Relaxed point defects in SeMg2S (P4/mmm)

Each is one defect in a periodic cell, named by the atoms that it adds and removes. Nearby atoms may have rearranged, and its site needn't be the most stable one. Unless it was free, the lattice is the bulk crystal's, which may come from another functional.

One Se vacancy (Mg96S48Se47, charge +2), relaxed in r2SCAN:
191
Lattice="15.1282 0 0 0 15.1282 0 0 0 16.0135" pbc="T T T"
Se 3.683 0 0
Se 7.564 0 0
Se 11.445 0 0
Mg 5.691 1.9 0
Mg 9.438 1.9 0
Mg 2.07 2.07 0
Mg 13.058 2.07 0
Se 0 3.683 0
Se 3.845 3.845 0
Se 7.564 3.787 0
Se 11.284 3.845 0
Mg 1.9 5.69 0
Mg 5.706 5.706 0
Mg 9.422 5.706 0
Mg 13.228 5.691 0
Se 0 7.564 0
Se 3.787 7.564 0
Se 7.564 7.564 0
Se 11.341 7.564 0
Mg 1.9 9.438 0
Mg 5.706 9.422 0
Mg 9.422 9.422 0
Mg 13.228 9.438 0
Se 3.845 11.283 0
Se 7.564 11.341 0
Se 11.283 11.283 0
Se 0 11.445 0
Mg 2.07 13.058 0
Mg 13.058 13.058 0
Mg 5.691 13.228 0
Mg 9.438 13.228 0
Se 1.851 1.852 2.698
Se 5.664 1.89 2.749
Se 9.465 1.89 2.749
Se 13.277 1.852 2.698
Se 1.89 5.664 2.749
Se 13.239 5.664 2.749
Se 1.89 9.464 2.749
Se 13.239 9.465 2.749
Se 5.664 13.239 2.749
Se 9.465 13.239 2.749
Se 1.851 13.277 2.698
Se 13.277 13.277 2.698
Mg 3.79 0 2.831
Mg 7.564 0 2.823
Mg 11.339 0 2.831
Mg 0 3.79 2.831
Mg 3.791 3.792 2.83
Mg 7.564 3.786 2.814
Mg 11.337 3.792 2.83
Se 5.676 5.676 2.77
Se 9.452 5.676 2.77
Mg 0 7.564 2.823
Mg 3.786 7.564 2.814
Mg 7.564 7.564 2.838
Mg 11.342 7.564 2.814
Se 5.676 9.452 2.77
Se 9.452 9.452 2.77
Mg 0 11.339 2.831
Mg 3.791 11.337 2.83
Mg 7.564 11.342 2.814
Mg 11.337 11.337 2.83
Mg 0 0 3.092
S 3.765 0 5.424
S 7.564 0 5.429
S 11.363 0 5.424
S 0 3.765 5.424
S 3.771 3.771 5.422
S 7.564 3.775 5.433
S 11.358 3.771 5.422
S 0 7.564 5.429
S 3.775 7.564 5.433
S 7.564 7.564 5.449
S 11.353 7.564 5.433
S 0 11.363 5.424
S 3.771 11.358 5.422
S 7.564 11.353 5.433
S 11.358 11.358 5.422
S 0 0 5.505
Mg 1.912 1.912 5.477
Mg 5.679 1.892 5.463
Mg 9.449 1.892 5.463
Mg 13.217 1.912 5.477
Mg 1.892 5.679 5.463
Mg 5.678 5.678 5.464
Mg 9.451 5.678 5.464
Mg 13.236 5.679 5.463
Mg 1.892 9.449 5.463
Mg 13.236 9.449 5.463
Mg 5.678 9.451 5.464
Mg 9.451 9.451 5.464
Mg 1.912 13.217 5.477
Mg 5.679 13.236 5.463
Mg 9.449 13.236 5.463
Mg 13.217 13.217 5.477
Mg 0 0 8.007
Mg 3.782 0 8.007
Mg 7.564 0 8.007
Mg 11.347 0 8.007
S 1.895 1.895 8.007
S 5.667 1.886 8.007
S 9.461 1.886 8.007
S 13.233 1.895 8.007
Mg 0 3.782 8.007
Mg 3.782 3.782 8.007
Mg 7.564 3.78 8.007
Mg 11.346 3.782 8.007
S 1.886 5.667 8.007
S 5.665 5.665 8.007
S 9.463 5.665 8.007
S 13.242 5.667 8.007
Mg 0 7.564 8.007
Mg 3.78 7.564 8.007
Mg 7.564 7.564 8.007
Mg 11.349 7.564 8.007
S 1.886 9.461 8.007
S 5.665 9.463 8.007
S 9.463 9.463 8.007
S 13.242 9.461 8.007
Mg 0 11.347 8.007
Mg 3.782 11.346 8.007
Mg 7.564 11.349 8.007
Mg 11.346 11.346 8.007
S 1.895 13.233 8.007
S 5.667 13.242 8.007
S 9.461 13.242 8.007
S 13.233 13.233 8.007
S 0 0 10.509
Mg 1.912 1.912 10.537
Mg 13.217 1.912 10.538
Mg 1.912 13.217 10.537
Mg 13.217 13.217 10.538
S 3.766 0 10.59
S 7.564 0 10.585
S 11.363 0 10.59
Mg 5.679 1.892 10.551
Mg 9.449 1.892 10.551
S 0 3.766 10.59
S 3.771 3.771 10.592
S 7.564 3.775 10.581
S 11.358 3.771 10.592
Mg 1.892 5.679 10.551
Mg 5.678 5.678 10.55
Mg 9.451 5.678 10.55
Mg 13.236 5.679 10.551
S 0 7.564 10.585
S 3.775 7.564 10.581
S 7.564 7.564 10.565
S 11.353 7.564 10.581
Mg 1.892 9.449 10.551
Mg 13.236 9.449 10.551
Mg 5.678 9.451 10.55
Mg 9.451 9.451 10.55
S 0 11.363 10.59
S 3.771 11.358 10.592
S 7.564 11.353 10.581
S 11.358 11.358 10.592
Mg 5.679 13.236 10.551
Mg 9.449 13.236 10.551
Mg 0 0 12.922
Mg 3.79 0 13.183
Mg 7.564 0 13.191
Mg 11.339 0 13.183
Mg 0 3.79 13.183
Mg 3.792 3.792 13.184
Mg 7.564 3.786 13.2
Mg 11.337 3.792 13.184
Se 5.676 5.676 13.244
Se 9.452 5.676 13.244
Mg 0 7.564 13.191
Mg 3.786 7.564 13.2
Mg 7.564 7.564 13.176
Mg 11.342 7.564 13.2
Se 5.676 9.452 13.244
Se 9.452 9.452 13.244
Mg 0 11.339 13.183
Mg 3.792 11.337 13.184
Mg 7.564 11.342 13.2
Mg 11.337 11.337 13.184
Se 1.852 1.852 13.316
Se 5.664 1.89 13.265
Se 9.465 1.89 13.265
Se 13.277 1.852 13.316
Se 1.89 5.664 13.265
Se 13.239 5.664 13.265
Se 1.89 9.465 13.265
Se 13.239 9.465 13.265
Se 5.664 13.239 13.265
Se 9.465 13.239 13.265
Se 1.852 13.277 13.316
Se 13.277 13.277 13.316

Se in place of one Mg atom (Mg95S48Se49, charge +2), relaxed in r2SCAN:
192
Lattice="15.1282 0 0 0 15.1282 0 0 0 16.0135" pbc="T T T"
Se 0.036 0.036 0
Se 3.747 0.036 0
Se 1.89 1.89 0
Mg 5.717 1.891 0
Mg 9.455 1.891 -0.001
Mg 13.192 1.891 -0.001
Se 0.035 3.746 -0.001
Se 3.747 3.747 -0.001
Se 7.548 3.79 0
Se 11.362 3.791 0
Mg 1.891 5.717 -0.001
Mg 9.454 5.677 0
Mg 5.754 5.754 -0.001
Mg 13.153 5.756 0
Se 3.79 7.548 0
Se 15.119 7.548 0
Se 7.585 7.585 0
Se 11.324 7.586 -0.001
Mg 1.891 9.455 -0.001
Mg 5.677 9.454 0
Mg 9.454 9.454 -0.001
Mg 13.232 9.455 -0.001
Se 7.585 11.324 0
Se 11.324 11.323 -0.001
Se 3.791 11.361 0
Se 15.119 11.362 0
Mg 1.891 13.192 0
Mg 5.756 13.153 -0.001
Mg 9.455 13.232 -0.001
Mg 13.153 13.152 0
Se 7.547 15.119 0
Se 11.363 15.119 0
Se 1.891 1.89 2.655
Se 5.663 1.891 2.75
Se 13.247 1.891 2.749
Se 1.891 5.663 2.75
Se 5.673 5.672 2.739
Se 13.237 5.672 2.739
Se 1.891 13.246 2.749
Se 5.673 13.237 2.738
Se 13.238 13.237 2.738
Mg 7.569 0 2.823
Mg 11.342 0 2.823
Se 9.455 1.891 2.752
Mg 3.808 3.807 2.85
Mg 7.568 3.781 2.823
Mg 11.342 3.781 2.823
Mg 15.103 3.808 2.85
Se 9.455 5.673 2.759
Mg 0.001 7.568 2.823
Mg 3.782 7.568 2.823
Mg 7.571 7.571 2.825
Mg 11.339 7.571 2.825
Se 1.891 9.455 2.752
Se 5.673 9.455 2.759
Se 9.455 9.455 2.773
Se 13.236 9.455 2.759
Mg 0.001 11.341 2.823
Mg 3.782 11.341 2.823
Mg 7.571 11.339 2.825
Mg 11.339 11.339 2.825
Se 9.455 13.236 2.759
Mg 3.808 15.102 2.851
Mg 15.103 15.102 2.852
S 0.021 0.021 5.418
S 3.76 0.021 5.417
S 7.558 -0.001 5.432
S 11.352 -0.001 5.431
S 0.021 3.76 5.417
S 3.76 3.76 5.417
S 7.557 3.782 5.432
S 11.352 3.782 5.432
S -0.001 7.558 5.432
S 3.782 7.557 5.432
S 7.559 7.559 5.435
S 11.351 7.559 5.435
S -0.001 11.352 5.432
S 3.783 11.352 5.432
S 7.559 11.35 5.435
S 11.351 11.351 5.435
Mg 1.891 1.891 5.541
Mg 5.686 1.891 5.462
Mg 9.455 1.891 5.462
Mg 13.224 1.891 5.462
Mg 1.891 5.686 5.462
Mg 5.682 5.682 5.462
Mg 9.455 5.676 5.463
Mg 13.228 5.682 5.462
Mg 1.891 9.455 5.462
Mg 5.677 9.455 5.463
Mg 9.455 9.455 5.466
Mg 13.233 9.455 5.463
Mg 1.891 13.223 5.462
Mg 5.682 13.228 5.462
Mg 9.455 13.233 5.463
Mg 13.228 13.228 5.462
Mg 7.567 -0.001 8.006
Mg 11.343 -0.001 8.006
S 1.89 1.89 8.007
S 5.662 1.89 8.006
S 9.455 1.89 8.006
S 13.248 1.891 8.006
Mg 3.788 3.787 8.006
Mg 7.567 3.782 8.006
Mg 11.343 3.782 8.006
Mg 15.122 3.788 8.006
S 1.89 5.662 8.006
S 5.662 5.662 8.006
S 9.455 5.67 8.006
S 13.247 5.662 8.006
Mg -0.001 7.566 8.006
Mg 3.782 7.566 8.006
Mg 7.566 7.566 8.006
Mg 11.344 7.566 8.006
S 1.89 9.455 8.006
S 5.67 9.455 8.006
S 9.455 9.455 8.006
S 13.24 9.455 8.006
Mg -0.001 11.343 8.006
Mg 3.782 11.343 8.006
Mg 7.566 11.344 8.006
Mg 11.344 11.344 8.006
S 1.891 13.248 8.006
S 5.662 13.248 8.006
S 9.455 13.24 8.006
S 13.247 13.247 8.006
Mg 3.788 15.122 8.006
Mg 15.122 15.122 8.006
Mg 1.891 1.891 10.473
Mg 9.455 5.676 10.549
Mg 5.676 9.455 10.549
Mg 9.455 9.455 10.546
Mg 13.233 9.455 10.55
Mg 9.455 13.233 10.549
S 0.021 0.021 10.595
S 3.76 0.021 10.595
S 7.558 -0.001 10.581
S 11.352 -0.001 10.581
Mg 5.686 1.891 10.551
Mg 9.455 1.891 10.55
Mg 13.223 1.891 10.551
S 0.021 3.76 10.595
S 3.76 3.761 10.595
S 7.557 3.782 10.581
S 11.352 3.782 10.581
Mg 1.89 5.686 10.551
Mg 5.682 5.682 10.551
Mg 13.228 5.682 10.551
S -0.001 7.558 10.581
S 3.782 7.557 10.581
S 7.559 7.559 10.578
S 11.35 7.559 10.578
Mg 1.891 9.455 10.55
S -0.001 11.352 10.581
S 3.782 11.353 10.581
S 7.559 11.351 10.578
S 11.351 11.351 10.578
Mg 1.891 13.223 10.551
Mg 5.682 13.228 10.551
Mg 13.227 13.228 10.551
Mg 7.568 0 13.189
Mg 11.341 0 13.189
Mg 3.806 3.807 13.163
Mg 7.567 3.781 13.189
Mg 11.341 3.781 13.189
Mg 15.102 3.807 13.162
Mg 0 7.568 13.189
Mg 3.78 7.568 13.189
Mg 7.57 7.57 13.187
Mg 11.338 7.571 13.187
Se 9.454 9.455 13.239
Mg 0 11.342 13.19
Mg 3.781 11.342 13.189
Mg 7.57 11.339 13.187
Mg 11.338 11.339 13.187
Mg 3.806 15.102 13.162
Mg 15.102 15.103 13.161
Se 5.662 1.891 13.263
Se 9.455 1.891 13.26
Se 13.246 1.891 13.263
Se 1.89 5.663 13.263
Se 5.671 5.672 13.274
Se 9.455 5.673 13.253
Se 13.237 5.672 13.274
Se 1.89 9.455 13.261
Se 5.673 9.455 13.253
Se 13.236 9.455 13.253
Se 1.89 13.246 13.263
Se 5.672 13.237 13.274
Se 9.455 13.236 13.253
Se 13.237 13.238 13.275
Se 1.89 1.891 13.356

One S vacancy (Mg96S47Se48, charge +2), relaxed in r2SCAN:
191
Lattice="15.1282 0 0 0 15.1282 0 0 0 16.0135" pbc="T T T"
Se 3.767 0 0.014
Se 7.564 0 0
Se 11.362 0 0.014
Se 0 3.767 0.014
Se 3.778 3.778 0.012
Se 11.351 3.778 0.012
Se 0 7.564 0
Se 0 11.362 0.014
Se 3.778 11.351 0.012
Se 11.351 11.351 0.012
Mg 0 0 2.454
Mg 3.79 0 2.802
Mg 7.564 0 2.79
Mg 11.339 0 2.802
Se 1.852 1.851 2.831
Se 5.666 1.892 2.767
Se 9.462 1.892 2.767
Se 13.277 1.851 2.832
Mg 0 3.79 2.802
Mg 3.794 3.794 2.769
Mg 7.564 3.786 2.797
Mg 11.335 3.794 2.769
Se 1.892 5.666 2.767
Se 5.678 5.678 2.753
Se 9.45 5.678 2.753
Se 13.237 5.666 2.767
Mg 0 7.564 2.79
Mg 3.786 7.564 2.797
Mg 7.564 7.564 2.771
Mg 11.343 7.564 2.797
Se 1.892 9.462 2.767
Se 5.678 9.45 2.752
Se 9.45 9.45 2.753
Se 13.237 9.462 2.767
Mg 0 11.339 2.802
Mg 3.794 11.335 2.768
Mg 7.564 11.343 2.797
Mg 11.335 11.335 2.769
Se 5.666 13.236 2.767
Se 9.462 13.237 2.767
Se 1.852 13.277 2.832
Se 13.277 13.277 2.832
S 3.72 0.001 5.428
S 7.565 0 5.43
S 11.407 0.001 5.428
S -0.001 3.721 5.428
S 3.846 3.846 5.428
S 7.564 3.79 5.43
S 11.282 3.846 5.428
S 0 7.563 5.43
S 3.79 7.564 5.43
S 7.565 7.564 5.429
S 11.338 7.564 5.43
S 3.846 11.282 5.428
S 7.564 11.338 5.43
S 11.282 11.282 5.428
S -0.001 11.408 5.428
Mg 5.713 1.902 5.452
Mg 9.416 1.902 5.452
Mg 2.119 2.119 5.457
Mg 13.008 2.119 5.457
Mg 1.901 5.712 5.452
Mg 5.707 5.707 5.452
Mg 9.422 5.706 5.452
Mg 13.226 5.712 5.452
Mg 1.901 9.415 5.452
Mg 5.707 9.421 5.452
Mg 9.422 9.421 5.452
Mg 13.226 9.415 5.452
Mg 2.119 13.01 5.457
Mg 13.009 13.009 5.457
Mg 5.713 13.227 5.452
Mg 9.416 13.227 5.452
S 1.835 1.835 7.934
S 13.293 1.835 7.934
S 1.835 13.293 7.934
S 13.293 13.293 7.934
Mg 3.792 0 7.991
Mg 7.564 0 8.005
Mg 11.337 0 7.99
S 5.661 1.894 7.988
S 9.466 1.893 7.988
Mg 0 3.792 7.99
Mg 3.824 3.825 8.012
Mg 7.564 3.791 8.002
Mg 11.304 3.824 8.012
S 1.894 5.662 7.988
S 5.685 5.685 8.004
S 9.443 5.685 8.004
S 13.235 5.662 7.988
Mg 0 7.564 8.005
Mg 3.791 7.564 8.002
Mg 7.564 7.564 8.021
Mg 11.337 7.564 8.002
S 5.685 9.443 8.004
S 9.443 9.443 8.004
S 1.894 9.466 7.988
S 13.234 9.467 7.988
Mg 0 11.337 7.991
Mg 3.824 11.304 8.012
Mg 7.564 11.337 8.002
Mg 11.304 11.304 8.012
S 5.662 13.234 7.988
S 9.466 13.235 7.988
Mg 0 0 8.237
Mg 1.907 1.907 10.541
Mg 5.677 1.889 10.542
Mg 9.451 1.889 10.542
Mg 13.222 1.907 10.541
Mg 1.889 5.677 10.542
Mg 5.678 5.679 10.55
Mg 9.45 5.679 10.55
Mg 13.239 5.677 10.542
Mg 1.889 9.451 10.542
Mg 13.239 9.451 10.542
Mg 1.907 13.221 10.541
Mg 5.677 13.239 10.542
Mg 9.451 13.239 10.542
Mg 13.221 13.222 10.541
S 0 0 10.648
S 3.765 0 10.554
S 7.564 0 10.564
S 11.362 0 10.553
S 0 3.766 10.553
S 3.77 3.77 10.553
S 7.564 3.776 10.568
S 11.358 3.77 10.553
S 0 7.564 10.564
S 3.776 7.564 10.568
S 7.564 7.564 10.583
S 11.352 7.564 10.568
Mg 5.679 9.45 10.55
Mg 9.449 9.45 10.55
S 0 11.363 10.554
S 3.77 11.358 10.553
S 7.564 11.352 10.568
S 11.358 11.358 10.553
Mg 0 0 13.187
Mg 3.781 0 13.184
Mg 7.564 0 13.193
Mg 11.347 0 13.184
Se 1.895 1.895 13.239
Se 5.668 1.888 13.241
Se 9.46 1.888 13.241
Se 13.233 1.895 13.239
Mg 0 3.781 13.184
Mg 3.782 3.783 13.189
Mg 7.564 3.779 13.194
Mg 11.345 3.783 13.189
Se 1.887 5.668 13.241
Se 5.667 5.667 13.241
Se 9.461 5.668 13.241
Se 13.241 5.668 13.241
Mg 0 7.564 13.193
Mg 3.779 7.564 13.195
Mg 7.564 7.564 13.197
Mg 11.349 7.564 13.194
Se 1.887 9.46 13.241
Se 5.667 9.461 13.241
Se 9.461 9.461 13.241
Se 13.241 9.46 13.241
Mg 0 11.347 13.184
Mg 3.783 11.346 13.189
Mg 7.564 11.349 13.195
Mg 11.345 11.346 13.189
Se 1.895 13.233 13.239
Se 5.668 13.241 13.241
Se 9.46 13.241 13.241
Se 13.233 13.233 13.239
Se 0 0 15.916
Mg 1.909 1.909 15.967
Mg 5.677 1.889 16.001
Mg 9.451 1.889 16.002
Mg 13.219 1.909 15.967
Se 7.564 3.779 16.007
Mg 1.889 5.677 16.002
Mg 5.676 5.677 16.004
Mg 9.452 5.677 16.004
Mg 13.24 5.677 16.002
Se 3.779 7.564 16.007
Se 7.564 7.564 15.988
Se 11.35 7.564 16.007
Mg 1.889 9.451 16.001
Mg 5.676 9.452 16.004
Mg 9.452 9.452 16.004
Mg 13.24 9.451 16.001
Se 7.564 11.35 16.007
Mg 1.909 13.219 15.967
Mg 5.677 13.239 16.001
Mg 9.451 13.239 16.002
Mg 13.219 13.219 15.967

One Mg vacancy (Mg95S48Se48, charge -2), relaxed in r2SCAN:
191
Lattice="15.1282 0 0 0 15.1282 0 0 0 16.0135" pbc="T T T"
Se 7.571 0.012 -0.001
Se 11.338 0.012 -0.001
Mg 5.59 1.89 -0.001
Mg 9.454 1.89 0
Mg 13.319 1.89 0
Se 3.819 3.819 -0.001
Se 7.571 3.769 -0.001
Se 11.338 3.769 0
Se 15.089 3.82 0
Mg 1.891 5.59 0
Mg 5.643 5.643 0
Mg 13.266 5.643 0
Mg 9.455 5.656 0
Se 0.012 7.57 0
Se 3.769 7.571 0
Se 7.557 7.557 0
Se 11.352 7.557 0
Mg 1.89 9.454 0
Mg 5.656 9.455 0
Mg 9.455 9.455 -0.001
Mg 13.253 9.454 0
Se 0.012 11.338 -0.001
Se 3.769 11.338 -0.001
Se 7.557 11.352 -0.001
Se 11.352 11.352 -0.001
Mg 1.89 13.318 -0.001
Mg 5.643 13.265 0
Mg 9.454 13.253 0
Mg 13.266 13.266 -0.001
Se 3.82 15.089 -0.001
Se 15.09 15.089 0
Mg 0.037 0.037 2.721
Mg 3.744 0.037 2.72
Mg 0.037 3.744 2.721
Mg 3.744 3.744 2.721
Mg 7.556 0.001 2.803
Mg 11.354 0.001 2.803
Se 5.683 1.89 2.778
Se 9.455 1.89 2.774
Se 13.226 1.89 2.778
Mg 7.556 3.78 2.803
Mg 11.354 3.78 2.803
Se 1.891 5.683 2.778
Se 5.672 5.672 2.783
Se 9.455 5.671 2.766
Se 13.237 5.672 2.783
Mg 0.001 7.555 2.803
Mg 3.78 7.556 2.803
Mg 7.556 7.556 2.81
Mg 11.353 7.556 2.81
Se 1.891 9.454 2.774
Se 5.672 9.455 2.766
Se 9.455 9.455 2.76
Se 13.238 9.455 2.766
Mg 0.001 11.353 2.803
Mg 3.78 11.353 2.803
Mg 7.556 11.353 2.81
Mg 11.353 11.353 2.81
Se 1.891 13.226 2.778
Se 5.672 13.237 2.783
Se 9.455 13.238 2.766
Se 13.237 13.237 2.783
Se 1.891 1.89 2.862
S 7.571 -0.002 5.44
S 11.34 -0.002 5.44
Mg 1.891 1.89 5.448
S 3.799 3.798 5.45
S 7.571 3.783 5.44
S 11.339 3.783 5.44
S 15.111 3.799 5.45
S -0.001 7.57 5.44
S 3.783 7.57 5.44
S 7.568 7.568 5.437
S 11.342 7.568 5.438
S -0.001 11.339 5.44
S 3.783 11.339 5.44
S 7.569 11.342 5.438
S 11.341 11.341 5.438
S 3.799 15.11 5.45
S 15.111 15.111 5.45
Mg 5.653 1.891 5.458
Mg 9.455 1.891 5.461
Mg 13.257 1.891 5.458
Mg 1.891 5.652 5.458
Mg 5.663 5.662 5.46
Mg 9.455 5.668 5.462
Mg 13.247 5.663 5.46
Mg 1.891 9.455 5.461
Mg 5.668 9.455 5.462
Mg 9.455 9.455 5.46
Mg 13.242 9.455 5.462
Mg 5.663 13.247 5.46
Mg 9.455 13.242 5.462
Mg 13.247 13.247 5.46
Mg 1.891 13.257 5.458
Mg -0.001 -0.001 8.006
Mg 7.563 0 8.006
Mg 11.347 0 8.006
S 1.891 1.891 8.006
S 5.683 1.89 8.006
S 9.455 1.891 8.006
S 13.226 1.89 8.006
Mg 3.783 3.783 8.006
Mg 7.562 3.781 8.006
Mg 11.347 3.781 8.006
Mg 15.126 3.783 8.006
S 1.891 5.683 8.006
S 5.685 5.685 8.006
S 9.455 5.676 8.006
S 13.225 5.685 8.006
Mg 0.001 7.562 8.006
Mg 3.781 7.562 8.006
Mg 7.564 7.563 8.006
Mg 11.346 7.563 8.006
S 1.891 9.455 8.006
S 5.677 9.455 8.006
S 9.455 9.455 8.006
S 13.233 9.455 8.006
Mg 0 11.347 8.006
Mg 3.781 11.347 8.006
Mg 7.564 11.346 8.006
Mg 11.346 11.346 8.006
S 1.891 13.226 8.006
S 5.685 13.225 8.006
S 9.455 13.233 8.006
S 13.225 13.225 8.006
Mg 3.783 15.126 8.006
S 7.571 -0.002 10.573
S 11.34 -0.002 10.573
Mg 1.89 1.89 10.564
Mg 5.653 1.89 10.554
Mg 9.455 1.891 10.551
Mg 13.257 1.891 10.554
S 3.799 3.798 10.563
S 7.57 3.783 10.572
S 11.339 3.783 10.573
S 15.11 3.799 10.563
Mg 1.891 5.652 10.554
Mg 5.663 5.663 10.552
Mg 9.455 5.668 10.551
Mg 13.247 5.663 10.552
S -0.001 7.571 10.573
S 3.783 7.57 10.572
S 7.568 7.568 10.575
S 11.342 7.568 10.575
Mg 1.891 9.455 10.551
Mg 5.668 9.455 10.551
Mg 9.455 9.455 10.552
Mg 13.242 9.455 10.551
S -0.001 11.339 10.572
S 3.783 11.339 10.572
S 7.568 11.342 10.575
S 11.341 11.341 10.575
Mg 5.663 13.247 10.552
Mg 9.455 13.242 10.551
Mg 13.247 13.247 10.552
Mg 1.891 13.257 10.554
S 3.799 15.11 10.563
S 15.111 15.111 10.563
Mg 7.555 0.001 13.21
Mg 11.354 0.001 13.21
Se 1.89 1.89 13.151
Se 5.683 1.89 13.235
Se 9.455 1.89 13.239
Se 13.226 1.89 13.235
Mg 7.556 3.78 13.21
Mg 11.354 3.78 13.21
Se 1.89 5.683 13.235
Se 5.672 5.672 13.229
Se 9.455 5.671 13.246
Se 13.237 5.672 13.229
Mg 0.001 7.555 13.21
Mg 3.78 7.556 13.21
Mg 7.556 7.556 13.203
Mg 11.353 7.556 13.203
Se 1.89 9.454 13.239
Se 5.672 9.455 13.246
Se 13.238 9.455 13.246
Mg 0.001 11.353 13.21
Mg 3.78 11.353 13.21
Mg 7.556 11.353 13.203
Mg 11.353 11.353 13.203
Se 1.89 13.226 13.235
Se 5.672 13.237 13.229
Se 9.455 13.238 13.246
Se 13.237 13.237 13.229
Mg 0.037 0.037 13.292
Mg 3.744 0.037 13.292
Mg 0.037 3.744 13.292
Mg 3.744 3.744 13.292
Se 9.455 9.455 13.252
